Relaxed crystal structures

BaGeF6 (R-3m), relaxed in r2SCAN+U:
{"group": "R-3m", "cell": {"a": 7.341, "c": 7.107}, "sites": [["Ba", "3a", 0, 0, 0], ["Ge", "3b", 0, 0, 0.5], ["F", "18h", 0.1137, 0.8863, 0.6515]]}

BaSiF6 (R-3m), relaxed in r2SCAN+U:
{"group": "R-3m", "cell": {"a": 7.199, "c": 6.981}, "sites": [["Ba", "3a", 0, 0, 0], ["Si", "3b", 0, 0, 0.5], ["F", "18h", 0.1099, 0.8901, 0.643]]}

TlSbF6 (R-3m), relaxed in r2SCAN+U:
{"group": "R-3m", "cell": {"a": 7.754, "c": 7.717}, "sites": [["Tl", "3a", 0, 0, 0], ["Sb", "3b", 0, 0, 0.5], ["F", "18h", 0.114, 0.886, 0.6451]]}

SrSiF6 (R-3m), relaxed in r2SCAN+U:
{"group": "R-3m", "cell": {"a": 6.968, "c": 6.642}, "sites": [["Sr", "3a", 0, 0, 0], ["Si", "3b", 0, 0, 0.5], ["F", "18h", 0.1129, 0.8871, 0.651]]}
